Relaxed structures from a DFT study of a neutral C atom on Si's site in clean Si(001)-2×1, with its top layer of P

They can include metastable forms and reference structures, such as a clean host or a free molecule. Learned potentials proposed many of the starting structures, and made any amorphous part.

A slab (CH32P16Si207), relaxed in r2SCAN+rVV10 with the first 64 atoms held:
256
Lattice="15.3748 0 0 0 15.3748 0 0 0 32.5" pbc="T T F"
H 1.133 1.922 6
H 2.711 1.922 6
H 4.977 1.922 6
H 6.554 1.922 6
H 8.82 1.922 6
H 10.398 1.922 6
H 12.664 1.922 6
H 14.242 1.922 6
H 1.133 5.766 6
H 2.711 5.766 6
H 4.977 5.766 6
H 6.554 5.766 6
H 8.82 5.766 6
H 10.398 5.766 6
H 12.664 5.766 6
H 14.242 5.766 6
H 1.133 9.609 6
H 2.711 9.609 6
H 4.977 9.609 6
H 6.554 9.609 6
H 8.82 9.609 6
H 10.398 9.609 6
H 12.664 9.609 6
H 14.242 9.609 6
H 1.133 13.453 6
H 2.711 13.453 6
H 4.977 13.453 6
H 6.554 13.453 6
H 8.82 13.453 6
H 10.398 13.453 6
H 12.664 13.453 6
H 14.242 13.453 6
Si 0 1.922 6.968
Si 3.844 1.922 6.968
Si 7.687 1.922 6.968
Si 11.531 1.922 6.968
Si 0 5.766 6.968
Si 3.844 5.766 6.968
Si 7.687 5.766 6.968
Si 11.531 5.766 6.968
Si 0 9.609 6.968
Si 3.844 9.609 6.968
Si 7.687 9.609 6.968
Si 11.531 9.609 6.968
Si 0 13.453 6.968
Si 3.844 13.453 6.968
Si 7.687 13.453 6.968
Si 11.531 13.453 6.968
Si 0 0 8.327
Si 3.844 0 8.327
Si 7.687 0 8.327
Si 11.531 0 8.327
Si 0 3.844 8.327
Si 3.844 3.844 8.327
Si 7.687 3.844 8.327
Si 11.531 3.844 8.327
Si 0 7.687 8.327
Si 3.844 7.687 8.327
Si 7.687 7.687 8.327
Si 11.531 7.687 8.327
Si 0 11.531 8.327
Si 3.844 11.531 8.327
Si 7.687 11.531 8.327
Si 11.531 11.531 8.327
Si 1.921 0 9.679
Si 5.766 0 9.691
Si 9.61 0 9.679
Si 13.453 0 9.699
Si 1.922 3.845 9.677
Si 5.766 3.844 9.688
Si 9.609 3.845 9.677
Si 13.453 3.845 9.69
Si 1.922 7.687 9.678
Si 5.766 7.687 9.688
Si 9.609 7.687 9.678
Si 13.453 7.687 9.691
Si 1.922 11.53 9.677
Si 5.766 11.531 9.688
Si 9.609 11.53 9.677
Si 13.453 11.53 9.69
Si 1.92 1.924 11.031
Si 9.611 1.924 11.031
Si 1.922 5.766 11.031
Si 9.609 5.766 11.031
Si 1.922 9.609 11.031
Si 9.609 9.609 11.031
Si 1.92 13.451 11.031
Si 9.611 13.451 11.031
Si 5.766 1.924 11.052
Si 13.453 1.929 11.061
Si 5.766 5.766 11.051
Si 13.453 5.766 11.055
Si 5.766 9.609 11.051
Si 13.453 9.609 11.055
Si 13.453 13.445 11.061
Si 5.766 13.451 11.052
Si 0.017 1.931 12.407
Si 3.83 1.925 12.398
Si 7.701 1.925 12.398
Si 11.515 1.931 12.408
Si 0.014 5.767 12.402
Si 3.832 5.767 12.398
Si 7.7 5.767 12.398
Si 11.517 5.767 12.402
Si 0.014 9.608 12.402
Si 3.832 9.608 12.398
Si 7.699 9.608 12.398
Si 11.517 9.608 12.402
Si 0.017 13.443 12.408
Si 3.83 13.45 12.398
Si 7.701 13.45 12.398
Si 11.515 13.443 12.407
Si 3.823 0 13.75
Si 7.708 0 13.75
Si 0.017 0 13.752
Si 11.514 0 13.752
Si 3.824 3.847 13.758
Si 7.707 3.847 13.758
Si 0.029 3.856 13.774
Si 11.502 3.856 13.774
Si 0.021 7.687 13.761
Si 3.827 7.687 13.757
Si 7.704 7.687 13.757
Si 11.51 7.687 13.761
Si 0.029 11.519 13.774
Si 3.824 11.528 13.758
Si 7.707 11.528 13.758
Si 11.502 11.519 13.774
Si 1.919 0 15.144
Si 5.765 0 15.063
Si 9.612 0 15.144
Si 13.453 0 15.071
Si 5.766 3.845 15.072
Si 13.453 3.848 15.079
Si 5.765 7.687 15.077
Si 13.453 7.687 15.075
Si 5.766 11.529 15.072
Si 13.453 11.527 15.079
Si 1.939 3.864 15.178
Si 9.593 3.864 15.178
Si 1.927 7.687 15.158
Si 9.604 7.687 15.158
Si 1.938 11.51 15.178
Si 9.593 11.51 15.178
Si 5.766 1.919 16.404
Si 13.453 1.921 16.414
Si 5.766 5.764 16.417
Si 13.453 5.77 16.421
Si 5.766 9.611 16.417
Si 13.453 9.605 16.421
Si 5.766 13.455 16.404
Si 13.453 13.454 16.414
Si 1.919 1.921 16.519
Si 9.612 1.921 16.519
Si 1.919 13.454 16.519
Si 9.612 13.454 16.519
Si 1.952 5.796 16.566
Si 9.579 5.796 16.566
Si 1.952 9.579 16.566
Si 9.579 9.579 16.566
Si 3.898 1.918 17.811
Si 7.633 1.918 17.811
Si 11.59 1.92 17.826
Si 15.316 1.92 17.826
Si 11.583 5.769 17.829
Si 15.323 5.769 17.829
Si 11.583 9.606 17.829
Si 15.323 9.606 17.829
Si 3.898 13.457 17.811
Si 7.633 13.457 17.811
Si 11.59 13.454 17.826
Si 15.316 13.455 17.826
Si 3.95 5.812 17.883
Si 7.582 5.812 17.883
Si 3.95 9.563 17.884
Si 7.582 9.563 17.883
Si 3.924 0 19.169
Si 7.607 0 19.169
Si 11.615 0 19.187
Si 15.291 0 19.187
Si 3.925 3.842 19.158
Si 7.606 3.842 19.158
Si 11.613 3.843 19.182
Si 15.293 3.843 19.182
Si 11.573 7.687 19.183
Si 15.333 7.687 19.183
Si 3.925 11.533 19.158
Si 7.606 11.533 19.158
Si 11.612 11.532 19.182
Si 15.293 11.532 19.182
Si 4.174 7.687 19.351
Si 7.357 7.687 19.351
Si 2.013 7.687 20.347
Si 9.518 7.687 20.347
Si 1.925 0 20.366
Si 9.606 0 20.366
Si 1.927 3.845 20.36
Si 9.604 3.845 20.36
Si 1.927 11.53 20.36
Si 9.604 11.53 20.36
Si 5.766 3.921 20.65
C 5.766 7.687 20.611
Si 5.766 11.454 20.65
Si 5.765 0 20.675
Si 13.453 0 20.712
Si 13.453 3.846 20.703
Si 13.453 7.687 20.704
Si 13.453 11.529 20.703
Si 1.929 1.924 21.646
Si 9.602 1.924 21.646
Si 1.903 5.775 21.628
Si 9.628 5.776 21.628
Si 1.903 9.599 21.628
Si 9.628 9.599 21.628
Si 1.929 13.451 21.646
Si 9.602 13.451 21.646
Si 5.766 6.048 21.819
Si 5.766 9.327 21.819
Si 13.453 1.928 22.128
Si 5.765 1.964 22.076
Si 13.453 5.766 22.128
Si 13.453 9.609 22.128
Si 5.765 13.411 22.076
Si 13.453 13.446 22.128
Si 3.676 5.84 23.095
Si 7.855 5.84 23.095
Si 3.676 9.535 23.095
Si 7.855 9.534 23.095
Si 0.241 1.93 23.224
Si 3.644 1.931 23.195
Si 7.887 1.93 23.195
Si 11.29 1.93 23.224
Si 0.234 5.778 23.223
Si 11.297 5.777 23.223
Si 0.234 9.597 23.223
Si 11.297 9.598 23.223
Si 0.241 13.445 23.224
Si 3.644 13.443 23.195
Si 7.887 13.445 23.195
Si 11.29 13.444 23.224
P 3.159 3.893 24.415
P 8.373 3.893 24.415
P 3.11 7.687 24.423
P 8.421 7.687 24.424
P 3.159 11.481 24.415
P 8.373 11.482 24.415
P 0.805 0 24.49
P 3.101 0 24.476
P 8.429 0 24.476
P 10.725 0 24.49
P 0.856 3.863 24.47
P 10.676 3.863 24.47
P 0.808 7.687 24.491
P 10.722 7.687 24.491
P 0.856 11.512 24.47
P 10.676 11.512 24.47

A slab (CH32P16Si207), relaxed in r2SCAN+rVV10 with the first 64 atoms held:
256
Lattice="15.3748 0 0 0 15.3748 0 0 0 32.5" pbc="T T F"
H 1.133 1.922 6
H 2.711 1.922 6
H 4.977 1.922 6
H 6.554 1.922 6
H 8.82 1.922 6
H 10.398 1.922 6
H 12.664 1.922 6
H 14.242 1.922 6
H 1.133 5.766 6
H 2.711 5.766 6
H 4.977 5.766 6
H 6.554 5.766 6
H 8.82 5.766 6
H 10.398 5.766 6
H 12.664 5.766 6
H 14.242 5.766 6
H 1.133 9.609 6
H 2.711 9.609 6
H 4.977 9.609 6
H 6.554 9.609 6
H 8.82 9.609 6
H 10.398 9.609 6
H 12.664 9.609 6
H 14.242 9.609 6
H 1.133 13.453 6
H 2.711 13.453 6
H 4.977 13.453 6
H 6.554 13.453 6
H 8.82 13.453 6
H 10.398 13.453 6
H 12.664 13.453 6
H 14.242 13.453 6
Si 0 1.922 6.968
Si 3.844 1.922 6.968
Si 7.687 1.922 6.968
Si 11.531 1.922 6.968
Si 0 5.766 6.968
Si 3.844 5.766 6.968
Si 7.687 5.766 6.968
Si 11.531 5.766 6.968
Si 0 9.609 6.968
Si 3.844 9.609 6.968
Si 7.687 9.609 6.968
Si 11.531 9.609 6.968
Si 0 13.453 6.968
Si 3.844 13.453 6.968
Si 7.687 13.453 6.968
Si 11.531 13.453 6.968
Si 0 0 8.327
Si 3.844 0 8.327
Si 7.687 0 8.327
Si 11.531 0 8.327
Si 0 3.844 8.327
Si 3.844 3.844 8.327
Si 7.687 3.844 8.327
Si 11.531 3.844 8.327
Si 0 7.687 8.327
Si 3.844 7.687 8.327
Si 7.687 7.687 8.327
Si 11.531 7.687 8.327
Si 0 11.531 8.327
Si 3.844 11.531 8.327
Si 7.687 11.531 8.327
Si 11.531 11.531 8.327
Si 1.922 0 9.69
Si 5.765 0 9.689
Si 9.609 0 9.68
Si 13.454 0 9.689
Si 1.922 3.844 9.68
Si 5.765 3.844 9.688
Si 9.609 3.844 9.677
Si 13.453 3.844 9.688
Si 1.922 7.687 9.681
Si 5.765 7.687 9.688
Si 9.609 7.687 9.677
Si 13.453 7.687 9.688
Si 1.922 11.53 9.68
Si 5.765 11.531 9.688
Si 9.609 11.531 9.677
Si 13.453 11.531 9.688
Si 1.922 1.93 11.045
Si 5.764 1.923 11.05
Si 9.609 1.924 11.033
Si 13.454 1.923 11.05
Si 1.922 5.765 11.036
Si 5.766 5.766 11.049
Si 9.609 5.766 11.03
Si 13.453 5.766 11.049
Si 1.922 9.609 11.036
Si 5.766 9.609 11.049
Si 9.609 9.609 11.03
Si 13.453 9.609 11.049
Si 1.922 13.445 11.045
Si 5.764 13.452 11.05
Si 9.609 13.451 11.033
Si 13.454 13.452 11.05
Si 0.005 1.931 12.41
Si 3.839 1.932 12.41
Si 7.696 1.924 12.397
Si 11.522 1.924 12.397
Si 0.008 5.767 12.401
Si 3.836 5.767 12.401
Si 7.699 5.766 12.396
Si 11.519 5.766 12.396
Si 0.008 9.608 12.401
Si 3.836 9.608 12.401
Si 7.699 9.608 12.396
Si 11.519 9.608 12.396
Si 0.005 13.443 12.41
Si 3.839 13.443 12.41
Si 7.696 13.451 12.397
Si 11.522 13.451 12.397
Si 0.016 0 13.755
Si 3.828 0 13.755
Si 7.704 0 13.752
Si 11.515 0 13.751
Si 7.703 3.846 13.755
Si 11.515 3.846 13.756
Si 0.003 3.857 13.775
Si 3.841 3.857 13.775
Si 0.013 7.687 13.759
Si 3.831 7.687 13.759
Si 7.707 7.687 13.755
Si 11.511 7.688 13.755
Si 0.003 11.517 13.775
Si 3.841 11.518 13.775
Si 7.703 11.528 13.755
Si 11.515 11.529 13.756
Si 1.922 0 15.147
Si 5.766 0 15.074
Si 9.609 0 15.142
Si 13.452 0 15.074
Si 9.609 3.84 15.141
Si 5.786 3.869 15.107
Si 13.433 3.869 15.107
Si 1.922 7.687 15.145
Si 5.772 7.687 15.081
Si 13.446 7.687 15.082
Si 5.786 11.506 15.107
Si 9.609 11.535 15.141
Si 13.433 11.506 15.107
Si 1.922 3.849 15.15
Si 9.609 7.687 15.15
Si 1.922 11.526 15.15
Si 5.768 1.924 16.416
Si 13.451 1.925 16.416
Si 5.768 13.45 16.416
Si 13.451 13.45 16.416
Si 1.922 1.924 16.517
Si 9.609 1.92 16.514
Si 1.922 5.771 16.52
Si 5.801 5.801 16.465
Si 9.609 5.757 16.513
Si 13.418 5.801 16.465
Si 1.922 9.604 16.52
Si 5.801 9.574 16.465
Si 9.609 9.617 16.513
Si 13.418 9.574 16.465
Si 1.922 13.451 16.517
Si 9.609 13.455 16.514
Si 3.898 1.924 17.821
Si 7.635 1.922 17.819
Si 11.584 1.922 17.82
Si 15.321 1.924 17.821
Si 3.9 5.772 17.825
Si 15.318 5.772 17.825
Si 3.9 9.603 17.825
Si 15.318 9.602 17.825
Si 3.898 13.45 17.821
Si 7.635 13.453 17.82
Si 11.584 13.453 17.82
Si 15.321 13.451 17.821
Si 7.689 5.81 17.884
Si 11.529 5.809 17.884
Si 7.689 9.565 17.884
Si 11.529 9.565 17.884
Si 3.92 0 19.174
Si 7.609 0 19.173
Si 11.61 0 19.172
Si 15.299 0 19.174
Si 3.922 3.848 19.177
Si 7.615 3.847 19.169
Si 11.603 3.847 19.17
Si 15.297 3.847 19.176
Si 3.956 7.687 19.181
Si 15.263 7.687 19.181
Si 3.921 11.527 19.177
Si 7.615 11.528 19.17
Si 11.603 11.528 19.17
Si 15.297 11.527 19.176
Si 7.91 7.687 19.349
Si 11.309 7.687 19.349
Si 1.922 0 20.373
Si 9.61 0 20.361
Si 1.922 3.847 20.374
Si 9.609 3.95 20.361
Si 1.922 7.687 20.375
C 9.609 7.687 20.38
Si 9.609 11.425 20.361
Si 1.922 11.528 20.374
Si 5.763 0 20.682
Si 13.456 0 20.682
Si 5.768 3.853 20.681
Si 13.451 3.853 20.681
Si 5.857 7.688 20.67
Si 13.362 7.687 20.67
Si 5.768 11.522 20.681
Si 13.451 11.521 20.681
Si 9.609 6.041 21.46
Si 9.609 9.333 21.46
Si 9.609 1.971 21.611
Si 9.609 13.404 21.611
Si 1.922 1.923 21.656
Si 1.922 5.768 21.661
Si 1.922 9.607 21.661
Si 1.922 13.452 21.656
Si 5.758 1.927 22.092
Si 13.46 1.927 22.092
Si 5.763 5.782 22.09
Si 13.456 5.782 22.09
Si 5.763 9.593 22.09
Si 13.456 9.593 22.09
Si 5.758 13.448 22.092
Si 13.46 13.448 22.092
Si 7.937 5.836 23.099
Si 11.282 5.835 23.099
Si 7.937 9.539 23.099
Si 11.282 9.54 23.099
Si 0.22 1.924 23.22
Si 3.624 1.925 23.22
Si 7.908 1.936 23.169
Si 11.31 1.936 23.168
Si 0.217 5.773 23.222
Si 3.627 5.771 23.222
Si 0.217 9.602 23.222
Si 3.628 9.603 23.222
Si 3.624 13.45 23.22
Si 7.908 13.439 23.169
Si 11.311 13.438 23.168
Si 0.22 13.451 23.22
P 8.463 0 24.442
P 10.754 0 24.441
P 8.466 3.922 24.36
P 10.754 3.922 24.359
P 8.466 11.453 24.36
P 10.754 11.453 24.359
P 0.772 0 24.492
P 3.071 0 24.492
P 0.772 3.847 24.493
P 3.073 3.847 24.493
P 0.772 7.687 24.5
P 3.072 7.687 24.5
P 8.458 7.688 24.457
P 10.759 7.687 24.457
P 0.772 11.528 24.493
P 3.073 11.528 24.493

A slab (CH32P16Si207), relaxed in r2SCAN+rVV10 with the first 64 atoms held:
256
Lattice="15.3748 0 0 0 15.3748 0 0 0 32.5" pbc="T T F"
H 1.133 1.922 6
H 2.711 1.922 6
H 4.977 1.922 6
H 6.554 1.922 6
H 8.82 1.922 6
H 10.398 1.922 6
H 12.664 1.922 6
H 14.242 1.922 6
H 1.133 5.766 6
H 2.711 5.766 6
H 4.977 5.766 6
H 6.554 5.766 6
H 8.82 5.766 6
H 10.398 5.766 6
H 12.664 5.766 6
H 14.242 5.766 6
H 1.133 9.609 6
H 2.711 9.609 6
H 4.977 9.609 6
H 6.554 9.609 6
H 8.82 9.609 6
H 10.398 9.609 6
H 12.664 9.609 6
H 14.242 9.609 6
H 1.133 13.453 6
H 2.711 13.453 6
H 4.977 13.453 6
H 6.554 13.453 6
H 8.82 13.453 6
H 10.398 13.453 6
H 12.664 13.453 6
H 14.242 13.453 6
Si 0 1.922 6.968
Si 3.844 1.922 6.968
Si 7.687 1.922 6.968
Si 11.531 1.922 6.968
Si 0 5.766 6.968
Si 3.844 5.766 6.968
Si 7.687 5.766 6.968
Si 11.531 5.766 6.968
Si 0 9.609 6.968
Si 3.844 9.609 6.968
Si 7.687 9.609 6.968
Si 11.531 9.609 6.968
Si 0 13.453 6.968
Si 3.844 13.453 6.968
Si 7.687 13.453 6.968
Si 11.531 13.453 6.968
Si 0 0 8.327
Si 3.844 0 8.327
Si 7.687 0 8.327
Si 11.531 0 8.327
Si 0 3.844 8.327
Si 3.844 3.844 8.327
Si 7.687 3.844 8.327
Si 11.531 3.844 8.327
Si 0 7.687 8.327
Si 3.844 7.687 8.327
Si 7.687 7.687 8.327
Si 11.531 7.687 8.327
Si 0 11.531 8.327
Si 3.844 11.531 8.327
Si 7.687 11.531 8.327
Si 11.531 11.531 8.327
Si 1.926 0.009 9.684
Si 5.764 0.002 9.687
Si 9.61 0.002 9.677
Si 13.449 0.007 9.694
Si 1.923 3.845 9.679
Si 5.766 3.845 9.687
Si 9.609 3.845 9.676
Si 13.451 3.845 9.689
Si 1.923 7.686 9.679
Si 5.766 7.686 9.687
Si 9.609 7.686 9.676
Si 13.451 7.686 9.689
Si 1.926 11.523 9.684
Si 5.764 11.529 9.687
Si 9.61 11.529 9.677
Si 13.449 11.524 9.694
Si 1.934 1.935 11.047
Si 5.765 1.925 11.049
Si 9.609 1.925 11.03
Si 1.926 5.766 11.033
Si 5.768 5.766 11.049
Si 9.607 5.766 11.029
Si 1.934 9.596 11.047
Si 5.765 9.606 11.049
Si 9.609 9.606 11.03
Si 1.922 13.453 11.026
Si 5.765 13.453 11.044
Si 9.61 13.453 11.024
Si 13.452 13.453 11.045
Si 13.441 1.933 11.063
Si 13.448 5.766 11.052
Si 13.441 9.598 11.063
Si 0.01 1.928 12.397
Si 3.852 1.946 12.424
Si 7.698 1.922 12.391
Si 11.501 1.943 12.421
Si 0.011 5.766 12.392
Si 3.839 5.766 12.402
Si 7.7 5.766 12.398
Si 11.512 5.766 12.401
Si 0.01 9.603 12.397
Si 3.852 9.585 12.425
Si 7.698 9.609 12.391
Si 11.501 9.588 12.421
Si 0.011 13.453 12.391
Si 3.832 13.453 12.39
Si 7.7 13.453 12.388
Si 11.519 13.453 12.391
Si 0.017 0.001 13.746
Si 3.828 0.002 13.748
Si 7.706 -0.001 13.743
Si 11.51 0.001 13.748
Si 0.017 11.53 13.746
Si 3.828 11.529 13.748
Si 7.706 11.532 13.743
Si 11.51 11.53 13.749
Si 0.015 3.85 13.753
Si 7.704 3.84 13.751
Si 3.864 3.879 13.799
Si 11.48 3.875 13.794
Si 0.015 7.681 13.753
Si 3.864 7.652 13.799
Si 7.704 7.691 13.751
Si 11.48 7.657 13.794
Si 1.922 0.002 15.137
Si 5.768 -0.001 15.061
Si 9.607 -0.001 15.139
Si 13.451 0.002 15.064
Si 1.926 3.849 15.141
Si 5.822 3.897 15.14
Si 13.445 3.851 15.071
Si 5.821 7.634 15.14
Si 1.926 7.683 15.141
Si 13.445 7.68 15.071
Si 1.922 11.529 15.137
Si 5.768 11.532 15.061
Si 9.607 11.532 15.139
Si 13.451 11.529 15.064
Si 9.555 3.886 15.204
Si 9.555 7.645 15.204
Si 5.772 1.925 16.395
Si 13.45 1.924 16.404
Si 13.4 5.766 16.415
Si 5.772 9.606 16.395
Si 13.45 9.607 16.405
Si 5.766 13.453 16.4
Si 13.452 13.453 16.402
Si 1.923 1.924 16.508
Si 9.604 1.924 16.505
Si 1.956 5.766 16.508
Si 1.923 9.607 16.508
Si 9.604 9.607 16.505
Si 1.92 13.453 16.506
Si 9.607 13.453 16.509
Si 6.042 5.765 16.608
Si 9.332 5.766 16.683
Si 3.904 1.928 17.803
Si 11.582 1.93 17.811
Si 15.319 1.924 17.809
Si 7.631 2.016 17.798
Si 3.981 5.765 17.802
C 7.642 5.766 17.8
Si 11.485 5.765 17.813
Si 15.312 5.766 17.805
Si 7.631 9.515 17.798
Si 3.904 9.603 17.803
Si 11.582 9.601 17.811
Si 15.319 9.607 17.809
Si 3.898 13.453 17.805
Si 7.629 13.453 17.806
Si 11.586 13.453 17.81
Si 15.318 13.453 17.809
Si 7.63 4.123 18.955
Si 7.63 7.408 18.955
Si 7.606 0.047 19.146
Si 7.606 11.485 19.146
Si 3.924 0.004 19.156
Si 11.611 0.004 19.162
Si 15.296 0.001 19.163
Si 15.294 3.848 19.162
Si 3.922 3.853 19.156
Si 11.61 3.852 19.17
Si 3.922 7.678 19.156
Si 11.611 7.679 19.169
Si 15.295 7.683 19.162
Si 3.924 11.527 19.156
Si 11.611 11.527 19.162
Si 15.296 11.53 19.163
Si 9.602 0.009 20.34
Si 9.568 3.895 20.282
Si 9.568 7.636 20.282
Si 9.602 11.523 20.34
Si 1.924 0.002 20.353
Si 1.921 3.85 20.35
Si 1.922 7.682 20.35
Si 1.924 11.529 20.353
Si 5.818 3.907 20.582
Si 5.818 7.624 20.582
Si 5.771 0.008 20.658
Si 13.454 0.002 20.677
Si 13.457 3.85 20.678
Si 13.457 7.682 20.678
Si 5.771 11.523 20.658
Si 13.455 11.529 20.677
Si 1.918 1.928 21.63
Si 9.566 1.959 21.576
Si 1.919 5.766 21.638
Si 9.617 5.766 21.63
Si 1.918 9.603 21.63
Si 9.566 9.572 21.576
Si 1.927 13.453 21.633
Si 9.597 13.453 21.613
Si 5.792 1.965 22.019
Si 5.793 9.566 22.019
Si 13.454 1.927 22.09
Si 5.764 5.766 22.069
Si 13.458 5.766 22.102
Si 13.454 9.604 22.09
Si 5.772 13.453 22.07
Si 13.46 13.453 22.092
Si 11.284 1.951 23.149
Si 11.284 9.581 23.149
Si 0.226 1.927 23.207
Si 7.899 1.934 23.175
Si 3.648 1.95 23.16
Si 0.227 5.766 23.213
Si 3.63 5.765 23.191
Si 7.903 5.766 23.183
Si 11.31 5.765 23.201
Si 0.226 9.603 23.207
Si 3.648 9.581 23.16
Si 7.9 9.596 23.175
Si 0.233 13.454 23.205
Si 3.639 13.452 23.187
Si 7.902 13.453 23.183
Si 11.302 13.453 23.174
P 3.106 0.016 24.446
P 8.449 0.011 24.444
P 10.744 0.023 24.421
P 3.107 11.516 24.446
P 8.45 11.52 24.444
P 10.745 11.508 24.42
P 0.806 0.005 24.468
P 0.79 3.845 24.482
P 3.091 3.846 24.462
P 8.45 3.847 24.459
P 10.749 3.843 24.462
P 0.789 7.686 24.482
P 3.09 7.686 24.463
P 8.449 7.684 24.459
P 10.748 7.688 24.463
P 0.807 11.526 24.469
